Relaxed structures from a DFT study of a neutral B atom on Ge's site in H-covered Ge(001)-2×1

They can include metastable forms and reference structures, such as a clean host or a free molecule. Learned potentials proposed many of the starting structures, and made any amorphous part.

A slab (BGe111H24), relaxed in r2SCAN+rVV10 with the first 32 atoms held:
136
Lattice="11.3144 0 0 0 11.3144 0 0 0 32.5" pbc="T T F"
H 3.415 0.586 6
H 9.072 0.586 6
H 5.071 2.242 6
H 10.728 2.242 6
H 0.586 3.415 6
H 6.244 3.415 6
H 2.242 5.071 6
H 7.899 5.071 6
H 3.415 6.244 6
H 9.072 6.244 6
H 5.071 7.899 6
H 10.728 7.899 6
H 0.586 9.072 6
H 6.244 9.072 6
H 2.242 10.728 6
H 7.899 10.728 6
Ge 4.243 1.414 7
Ge 9.9 1.414 7
Ge 1.414 4.243 7
Ge 7.072 4.243 7
Ge 4.243 7.072 7
Ge 9.9 7.072 7
Ge 1.414 9.9 7
Ge 7.072 9.9 7
Ge 0 0 8.414
Ge 5.657 0 8.414
Ge 2.829 2.829 8.414
Ge 8.486 2.829 8.414
Ge 0 5.657 8.414
Ge 5.657 5.657 8.414
Ge 2.829 8.486 8.414
Ge 8.486 8.486 8.414
Ge 1.415 1.416 9.815
Ge 7.072 1.411 9.825
Ge 4.239 4.244 9.825
Ge 9.904 4.242 9.818
Ge 1.414 7.07 9.822
Ge 7.07 7.076 9.818
Ge 4.244 9.9 9.815
Ge 9.899 9.899 9.822
Ge 2.831 0.002 11.225
Ge 0.009 2.83 11.237
Ge 5.659 2.831 11.24
Ge 8.483 5.655 11.226
Ge 5.659 8.495 11.237
Ge 11.312 8.483 11.239
Ge 8.484 11.306 11.25
Ge 2.82 5.655 11.25
Ge 4.24 1.411 12.64
Ge 9.904 1.42 12.638
Ge 7.077 4.249 12.644
Ge 4.249 7.076 12.638
Ge 9.891 7.063 12.64
Ge 1.42 9.906 12.631
Ge 1.41 4.237 12.673
Ge 7.065 9.896 12.673
Ge 0.009 0.006 14.052
Ge 5.653 0.024 14.087
Ge 2.853 2.825 14.087
Ge 8.495 2.833 14.064
Ge 11.275 5.644 14.085
Ge 5.662 5.667 14.064
Ge 8.472 8.447 14.085
Ge 2.834 8.495 14.053
Ge 1.411 7.07 15.429
Ge 9.898 9.897 15.429
Ge 1.416 1.416 15.478
Ge 7.054 1.472 15.484
Ge 4.301 4.226 15.484
Ge 9.844 4.257 15.528
Ge 7.086 7.015 15.529
Ge 4.244 9.902 15.478
Ge 8.487 0.012 16.829
Ge 2.84 5.658 16.829
Ge 11.287 8.459 16.838
Ge 2.849 0.02 16.907
Ge 11.303 2.828 16.902
Ge 5.657 8.475 16.902
Ge 5.828 2.999 17.005
Ge 8.313 5.485 17.065
Ge 4.321 1.492 18.242
B 7.046 4.218 18.247
Ge 9.866 7.038 18.243
Ge 9.819 1.442 18.278
Ge 1.441 4.27 18.261
Ge 4.271 6.99 18.278
Ge 1.384 9.87 18.256
Ge 7.098 9.927 18.261
Ge 8.28 2.975 19.498
Ge 5.804 5.451 19.498
Ge 5.69 0.047 19.676
Ge 2.876 2.861 19.676
Ge 0.024 5.694 19.677
Ge 2.814 8.43 19.661
Ge 8.523 8.51 19.678
Ge 11.258 11.299 19.661
Ge 9.843 4.231 20.908
Ge 7.059 7.015 20.908
Ge 1.412 1.412 20.959
Ge 4.24 9.898 20.959
Ge 7.085 1.483 21.109
Ge 4.311 4.257 21.109
Ge 1.419 7.074 21.167
Ge 9.902 9.905 21.167
Ge 11.273 2.823 22.292
Ge 8.492 5.664 22.327
Ge 5.652 8.444 22.292
Ge 2.826 11.312 22.336
Ge 8.477 0.034 22.581
Ge 5.66 2.831 22.619
Ge 2.862 5.648 22.581
Ge 0.005 8.491 22.627
Ge 1.325 4.154 23.831
Ge 6.983 9.811 23.831
Ge 4.161 1.332 23.893
Ge 9.976 1.501 23.888
Ge 7.163 4.334 23.894
Ge 9.82 6.992 23.892
Ge 4.329 7.148 23.888
Ge 1.499 9.985 23.903
Ge 0.527 0.539 25.148
Ge 2.283 2.307 25.125
Ge 10.805 5.128 25.133
Ge 7.957 7.976 25.133
Ge 3.368 9.013 25.148
Ge 5.135 10.769 25.126
Ge 9.031 3.373 25.152
Ge 6.201 6.202 25.152
H 0.147 0.174 26.593
H 2.645 2.722 26.562
H 8.667 2.997 26.599
H 11.212 5.498 26.57
H 5.825 5.838 26.599
H 8.326 8.383 26.57
H 3.002 8.632 26.593
H 5.55 11.132 26.562

A slab (BGe111H24), relaxed in r2SCAN+rVV10 with the first 32 atoms held:
136
Lattice="11.3144 0 0 0 11.3144 0 0 0 32.5" pbc="T T F"
H 3.415 0.586 6
H 9.072 0.586 6
H 5.071 2.242 6
H 10.728 2.242 6
H 0.586 3.415 6
H 6.244 3.415 6
H 2.242 5.071 6
H 7.899 5.071 6
H 3.415 6.244 6
H 9.072 6.244 6
H 5.071 7.899 6
H 10.728 7.899 6
H 0.586 9.072 6
H 6.244 9.072 6
H 2.242 10.728 6
H 7.899 10.728 6
Ge 4.243 1.414 7
Ge 9.9 1.414 7
Ge 1.414 4.243 7
Ge 7.072 4.243 7
Ge 4.243 7.072 7
Ge 9.9 7.072 7
Ge 1.414 9.9 7
Ge 7.072 9.9 7
Ge 0 0 8.414
Ge 5.657 0 8.414
Ge 2.829 2.829 8.414
Ge 8.486 2.829 8.414
Ge 0 5.657 8.414
Ge 5.657 5.657 8.414
Ge 2.829 8.486 8.414
Ge 8.486 8.486 8.414
Ge 1.413 1.413 9.806
Ge 7.06 1.44 9.831
Ge 4.241 4.241 9.819
Ge 9.874 4.254 9.824
Ge 1.44 7.06 9.831
Ge 7.074 7.073 9.811
Ge 4.254 9.874 9.824
Ge 9.901 9.901 9.813
Ge 8.48 0.004 11.222
Ge 11.311 2.835 11.209
Ge 0.004 8.48 11.222
Ge 2.835 11.311 11.209
Ge 5.672 2.883 11.274
Ge 8.431 5.642 11.261
Ge 2.883 5.672 11.274
Ge 5.642 8.431 11.261
Ge 4.237 1.42 12.607
Ge 9.882 1.444 12.612
Ge 1.42 4.237 12.607
Ge 9.884 7.066 12.606
Ge 1.444 9.882 12.613
Ge 7.066 9.884 12.605
Ge 6.906 4.42 12.773
Ge 4.42 6.906 12.773
Ge 0.008 0.008 14.013
Ge 2.878 2.878 14.037
Ge 8.439 2.891 14.002
Ge 11.306 5.649 14.023
B 5.662 5.662 14.02
Ge 2.891 8.439 14.002
Ge 8.423 8.423 14.035
Ge 5.649 11.306 14.023
Ge 4.415 4.415 15.218
Ge 6.898 6.898 15.259
Ge 1.437 1.437 15.426
Ge 7.072 1.426 15.39
Ge 9.887 4.24 15.439
Ge 1.426 7.073 15.39
Ge 4.24 9.887 15.438
Ge 9.878 9.878 15.376
Ge 5.641 2.887 16.736
Ge 2.887 5.641 16.736
Ge 8.424 5.672 16.804
Ge 5.672 8.424 16.804
Ge 11.311 8.486 16.788
Ge 8.486 11.311 16.788
Ge 2.828 0.002 16.859
Ge 0.002 2.828 16.859
Ge 9.875 1.384 18.227
Ge 4.272 1.472 18.189
Ge 7.046 4.214 18.215
Ge 1.472 4.272 18.189
Ge 4.214 7.046 18.215
Ge 9.892 7.093 18.189
Ge 1.384 9.876 18.227
Ge 7.093 9.892 18.189
Ge 5.692 0.034 19.599
Ge 8.449 2.794 19.64
Ge 2.866 2.866 19.638
Ge 5.621 5.621 19.637
Ge 0.034 5.692 19.599
Ge 2.794 8.449 19.64
Ge 8.518 8.518 19.637
Ge 11.279 11.279 19.651
Ge 1.418 1.418 20.944
Ge 9.911 4.244 20.927
Ge 7.07 7.07 20.942
Ge 4.244 9.911 20.927
Ge 7.068 1.402 21.135
Ge 4.244 4.244 21.149
Ge 1.402 7.068 21.135
Ge 9.896 9.896 21.152
Ge 2.833 0.002 22.314
Ge 0.002 2.833 22.314
Ge 8.495 5.657 22.306
Ge 5.657 8.495 22.306
Ge 5.658 2.82 22.599
Ge 2.82 5.658 22.599
Ge 11.313 8.481 22.606
Ge 8.482 11.313 22.606
Ge 4.16 1.328 23.884
Ge 9.984 1.501 23.876
Ge 1.328 4.16 23.884
Ge 7.162 4.322 23.867
Ge 9.815 6.984 23.883
Ge 4.323 7.162 23.867
Ge 6.984 9.815 23.883
Ge 1.501 9.984 23.876
Ge 0.531 0.532 25.135
Ge 2.295 2.295 25.141
Ge 9.017 3.36 25.141
Ge 10.78 5.123 25.146
Ge 6.184 6.184 25.122
Ge 7.947 7.947 25.137
Ge 3.36 9.017 25.141
Ge 5.123 10.78 25.146
H 0.15 0.15 26.576
H 2.672 2.672 26.584
H 8.632 2.977 26.58
H 11.158 5.503 26.588
H 5.8 5.8 26.562
H 8.321 8.321 26.582
H 2.977 8.632 26.58
H 5.502 11.158 26.588

A slab (BGe111H23), relaxed in r2SCAN+rVV10 with the first 32 atoms held:
135
Lattice="11.3144 0 0 0 11.3144 0 0 0 32.5" pbc="T T F"
H 3.415 0.586 6
H 9.072 0.586 6
H 5.071 2.242 6
H 10.728 2.242 6
H 0.586 3.415 6
H 6.244 3.415 6
H 2.242 5.071 6
H 7.899 5.071 6
H 3.415 6.244 6
H 9.072 6.244 6
H 5.071 7.899 6
H 10.728 7.899 6
H 0.586 9.072 6
H 6.244 9.072 6
H 2.242 10.728 6
H 7.899 10.728 6
Ge 4.243 1.414 7
Ge 9.9 1.414 7
Ge 1.414 4.243 7
Ge 7.072 4.243 7
Ge 4.243 7.072 7
Ge 9.9 7.072 7
Ge 1.414 9.9 7
Ge 7.072 9.9 7
Ge 0 0 8.414
Ge 5.657 0 8.414
Ge 2.829 2.829 8.414
Ge 8.486 2.829 8.414
Ge 0 5.657 8.414
Ge 5.657 5.657 8.414
Ge 2.829 8.486 8.414
Ge 8.486 8.486 8.414
Ge 1.414 1.414 9.817
Ge 7.072 1.414 9.825
Ge 4.243 4.243 9.824
Ge 9.9 4.243 9.817
Ge 1.415 7.071 9.825
Ge 7.072 7.071 9.817
Ge 4.243 9.9 9.818
Ge 9.9 9.9 9.825
Ge 2.829 0 11.225
Ge 8.486 0 11.239
Ge 0 2.828 11.225
Ge 5.657 2.829 11.239
Ge 2.829 5.657 11.239
Ge 8.486 5.658 11.224
Ge 0 8.486 11.239
Ge 5.658 8.485 11.224
Ge 4.237 1.409 12.644
Ge 9.906 1.42 12.644
Ge 1.409 4.237 12.644
Ge 7.076 4.251 12.644
Ge 4.251 7.076 12.644
Ge 9.894 7.065 12.643
Ge 1.421 9.906 12.644
Ge 7.066 9.894 12.643
Ge 0.009 0.008 14.058
Ge 2.82 2.819 14.057
Ge 8.494 2.84 14.054
Ge 11.307 5.649 14.055
Ge 5.666 5.665 14.062
Ge 2.84 8.494 14.054
Ge 8.476 8.476 14.056
Ge 5.65 11.307 14.055
Ge 7.071 1.418 15.441
Ge 4.241 4.24 15.448
Ge 1.418 7.071 15.441
Ge 9.899 9.898 15.442
Ge 1.415 1.414 15.496
Ge 9.901 4.244 15.493
Ge 7.073 7.072 15.5
Ge 4.245 9.9 15.492
Ge 8.486 0.004 16.84
Ge 5.656 2.825 16.849
Ge 2.825 5.656 16.85
Ge 0.005 8.486 16.84
Ge 11.313 2.83 16.917
Ge 8.491 5.656 16.922
Ge 5.657 8.49 16.922
Ge 2.831 11.312 16.917
Ge 4.269 1.436 18.301
Ge 9.875 1.385 18.292
Ge 7.046 4.213 18.295
Ge 1.436 4.268 18.301
Ge 4.214 7.045 18.295
Ge 9.941 7.098 18.293
Ge 1.386 9.874 18.292
Ge 7.099 9.94 18.293
Ge 5.693 0.035 19.725
Ge 8.442 2.777 19.706
Ge 2.861 2.861 19.709
Ge 5.622 5.622 19.704
Ge 0.036 5.693 19.725
Ge 2.778 8.442 19.707
Ge 8.543 8.543 19.687
Ge 11.285 11.285 19.707
Ge 1.414 1.414 21.027
Ge 9.891 4.223 21.009
Ge 7.091 7.091 20.971
Ge 4.224 9.891 21.009
Ge 7.069 1.419 21.249
Ge 4.24 4.239 21.216
Ge 1.419 7.068 21.25
Ge 9.912 9.912 21.226
Ge 11.313 2.833 22.395
Ge 8.495 5.685 22.351
Ge 5.686 8.495 22.35
Ge 2.833 11.313 22.395
Ge 8.497 0 22.691
Ge 5.664 2.865 22.692
Ge 2.865 5.663 22.692
Ge 0 8.496 22.691
Ge 4.168 1.339 23.952
Ge 9.963 1.532 23.971
Ge 1.339 4.167 23.951
Ge 7.055 4.472 23.987
Ge 9.798 7.001 23.951
Ge 4.472 7.055 23.986
Ge 7.002 9.798 23.951
Ge 1.532 9.963 23.971
B 6.299 6.298 24.585
Ge 7.756 7.756 25.095
Ge 0.538 0.538 25.222
Ge 2.301 2.3 25.212
Ge 8.973 3.45 25.194
Ge 10.788 5.154 25.197
Ge 3.45 8.973 25.194
Ge 5.154 10.788 25.198
H 8.59 3.066 26.635
H 11.157 5.533 26.642
H 7.947 7.946 26.609
H 3.066 8.59 26.635
H 5.533 11.156 26.642
H 0.169 0.169 26.67
H 2.682 2.682 26.652
